Relaxed structures: Fm-3m Pt(110) on R-3m SrCN2(01-12)

2 cells of Pt(110) on 1 of SrCN2(01-12), with [001] along [2-1-10]; the film is strained by +0.4% and −0.6% in the plane and +0.4% along its normal. The learned potential PET-MAD placed the film on the substrate, for up to three pairs of terminations. DFT then relaxed up to 6 Å on each side of the interface, with the rest of the substrate held and the rest of the film rigid, and the same atoms of each slab alone.

The interface (6 C, 12 N, 18 Pt and 6 Sr atoms), relaxed in r2SCAN+rVV10:
42
Lattice="3.9522 0 0 0 5.533 0 0 0 43.2" pbc="T T F"
N 0.002 2.302 6.954
C 0.003 1.136 7.307
Sr 1.979 3.843 7.351
N 0.003 5.491 7.69
N 1.975 3.756 9.914
C 1.975 2.625 10.39
Sr 0.001 5.396 10.351
N 1.976 1.496 10.87
N 0 5.188 12.983
Sr 1.976 1.298 13.492
C 0 4.065 13.492
N 0 2.942 14
N 1.976 1.066 16.102
Sr 0 2.71 16.61
C 1.976 5.476 16.61
N 1.976 4.354 17.118
N 0 2.529 19.238
Sr 1.976 4.226 19.705
C 0 1.424 19.785
N 3.952 0.316 20.32
N 1.976 3.863 22.229
C 1.976 2.753 22.72
Sr 3.952 5.474 22.989
N 1.976 1.601 23.185
Pt 1.976 1.534 25.286
Pt 1.976 4.288 25.406
Pt 3.952 0.138 26.568
Pt 3.952 2.914 26.586
Pt 1.976 1.534 27.939
Pt 1.975 4.307 28.091
Pt 3.951 0.18 29.399
Pt 3.951 2.913 29.402
Pt 1.975 1.548 30.793
Pt 1.975 4.315 30.793
Pt 3.951 0.164 32.158
Pt 3.951 2.931 32.158
Pt 1.976 1.547 33.544
Pt 1.976 4.313 33.544
Pt 0.004 0.161 35.047
Pt 0.004 2.928 35.047
Pt 1.982 1.543 36.222
Pt 1.982 4.31 36.222

The slab of R-3m SrCN2(01-12) alone (6 C, 12 N and 6 Sr atoms), relaxed in r2SCAN+rVV10:
24
Lattice="3.9522 0 0 0 5.533 0 0 0 30.24" pbc="T T F"
N 0.002 2.302 7.024
C 0.003 1.136 7.377
Sr 1.979 3.843 7.421
N 0.003 5.491 7.76
N 1.975 3.756 9.985
Sr 0.001 5.396 10.421
C 1.975 2.625 10.46
N 1.976 1.496 10.94
N 0 5.188 13.054
Sr 1.976 1.298 13.562
C 0 4.065 13.562
N 0 2.942 14.07
N 1.976 1.066 16.172
Sr 0 2.71 16.68
C 1.976 5.476 16.68
N 1.976 4.354 17.188
N 0 2.502 19.292
C 0 1.369 19.768
Sr 1.976 4.128 19.811
N 0 0.237 20.248
N 1.976 4.053 22.459
Sr 0.001 0.164 22.808
C 1.977 2.871 22.831
N 1.977 1.703 23.187

The strained slab of Fm-3m Pt(110) alone (18 Pt atoms), relaxed in r2SCAN+rVV10:
18
Lattice="3.9522 0 0 0 5.533 0 0 0 24" pbc="T T F"
Pt 1.982 1.579 6.599
Pt 1.982 4.346 6.599
Pt 0.005 0.199 7.773
Pt 0.005 2.966 7.772
Pt 1.979 1.588 9.269
Pt 1.979 4.354 9.269
Pt 0.002 0.207 10.62
Pt 0.002 2.973 10.62
Pt 1.978 1.591 12.008
Pt 1.978 4.357 12.008
Pt 0.002 0.207 13.374
Pt 0.002 2.973 13.374
Pt 1.979 1.589 14.759
Pt 1.979 4.356 14.759
Pt 0.007 0.204 16.262
Pt 0.007 2.97 16.262
Pt 1.985 1.586 17.438
Pt 1.985 4.352 17.438
